Relaxed surfaces of STe5Cd6 (Cm)

Miller indices refer to the conventional cell with roughly a = 7.8 Å, b = 13.6 Å, c = 7.8 Å, beta = 109.5°. A slab's termination, or an adsorbate's site, needn't be the most stable one. Unless it was free, the lattice is the bulk crystal's, which may come from another functional.

A (010) slab (12 Cd, 2 S and 10 Te atoms), relaxed in r2SCAN+rVV10:
24
Lattice="7.8358 0 0 -2.5938 7.3928 0 0 0 25.7481" pbc="T T F"
Te 2.584 3.689 6.941
Te -0.011 0.058 7.047
Cd 4.926 4.83 7.822
Cd 2.376 1.126 7.99
Cd 1.413 4.769 9.247
Cd 6.447 0.782 9.378
S 1.404 7.341 9.523
Te -1.169 3.616 9.569
Cd 2.789 0.795 11.648
Te 2.684 3.632 11.553
Te -2.522 7.341 11.71
Cd 5.327 4.53 11.879
Cd 1.409 4.53 13.869
Te 1.396 7.341 14.038
Cd 6.707 0.795 14.1
Te -1.234 3.632 14.195
Te 2.748 3.616 16.179
S -2.514 7.341 16.225
Cd 2.529 0.782 16.37
Cd 5.331 4.769 16.502
Cd 6.294 1.126 17.758
Cd 1.008 4.83 17.926
Te 3.907 0.058 18.701
Te 6.502 3.689 18.807

A (101) slab (30 Cd, 5 S and 25 Te atoms), relaxed in r2SCAN+rVV10 with the first 12 atoms held:
60
Lattice="12.784 0 0 0 13.5907 0 0 0 23.7805" pbc="T T F"
Cd 4.887 0 11.721
Te 9.588 2.207 11.867
Te 3.214 2.286 11.894
Cd 11.17 4.522 11.879
Cd 4.697 4.715 11.878
S 3.195 6.795 11.893
Te 9.549 6.795 11.884
Cd 4.697 8.875 11.878
Cd 11.17 9.069 11.879
Te 3.214 11.304 11.894
Te 9.588 11.384 11.867
Cd 11.315 0 12.059
Te 3.171 2.175 7.056
Te 9.352 2.298 7.121
Te 2.986 6.795 7.146
Te 9.352 11.293 7.121
Te 3.171 11.416 7.056
S 9.49 6.795 7.396
Cd 4.356 4.524 7.837
Cd 4.356 9.067 7.837
Cd 10.694 0 7.917
Cd 10.607 4.643 7.938
Cd 10.607 8.948 7.938
Cd 4.578 0 8.014
Cd 7.937 2.096 9.538
Cd 1.715 2.268 9.454
Cd 8.065 6.795 9.454
Cd 1.715 11.323 9.454
Cd 7.937 11.495 9.538
Te 0.051 4.552 9.597
Te 0.051 9.039 9.597
Te 0.048 0 9.673
S 6.439 0 9.681
Te 6.421 4.508 9.665
Cd 1.785 6.795 9.703
Te 6.421 9.083 9.665
S 0.062 0 14.096
Te 6.426 0 14.102
Te 0.103 4.512 14.087
Cd 1.798 6.795 14.068
Te 0.103 9.078 14.087
Cd 1.573 2.087 14.244
Te 6.372 4.547 14.177
Te 6.372 9.043 14.177
Cd 1.573 11.504 14.244
Cd 8.08 2.284 14.281
Cd 8.064 6.795 14.343
Cd 8.08 11.307 14.281
Cd 10.945 0 15.74
Cd 10.733 4.676 15.82
Cd 10.733 8.915 15.82
Cd 4.32 0 15.876
Cd 4.23 4.486 15.926
Cd 4.23 9.104 15.926
S 9.572 6.795 16.354
Te 9.611 2.275 16.631
Te 2.912 6.795 16.648
Te 9.611 11.315 16.631
Te 2.902 2.206 16.718
Te 2.902 11.384 16.718

A (22-1) slab (24 Cd, 4 S and 20 Te atoms), relaxed in r2SCAN+rVV10 with the first 19 atoms held:
48
Lattice="7.8439 0 0 1.3227 14.9625 0 0 0 27.2596" pbc="T T F"
Te 1.325 3.984 11.134
Cd 1.221 1.161 11.388
Te 3.934 0.363 11.641
Cd 5.252 12.557 12.088
Te 7.898 11.637 12.186
Cd 8.047 8.852 12.623
S 2.622 8.01 12.784
Cd 2.613 5.476 13.163
Te 5.173 4.338 13.362
Te 7.816 0.713 13.898
Cd 5.103 1.573 13.924
Cd 1.312 12.906 14.333
Te 3.944 11.986 14.488
Cd 3.839 9.162 14.743
Te 6.552 8.364 14.995
Cd 6.547 5.597 15.442
Te 1.35 4.676 15.54
Cd 1.499 1.891 15.977
S 3.917 1.049 16.138
Te 5.399 14.663 6.958
Te 8.113 11.049 7.38
Te 2.813 7.423 8.114
Cd 5.71 12.107 8.089
Cd 3.112 14.827 8.23
Te 5.463 3.738 8.469
Cd 8.216 8.576 8.668
Cd 5.241 1.094 9.231
Cd 3.044 4.882 9.168
S 8.992 14.913 9.57
Cd 1.184 12.283 9.739
Te 3.867 11.314 9.968
Cd 3.774 8.477 10.547
Te 6.501 7.625 10.597
Cd 6.456 4.766 10.882
Te 7.78 12.332 16.687
Cd 5.182 13.469 16.672
Te 2.56 8.556 17.162
Cd 7.782 9.556 17.311
Cd 5.645 2.307 17.545
Te 5.157 5.026 17.824
Cd 2.398 5.754 17.996
Cd 1.761 13.756 18.201
Te 0.246 1.521 18.491
Cd 4.369 10.061 18.626
Te 4.14 12.774 19.168
Cd 6.989 6.624 19.402
S 6.501 9.067 19.379
Te 1.261 5.334 20.395
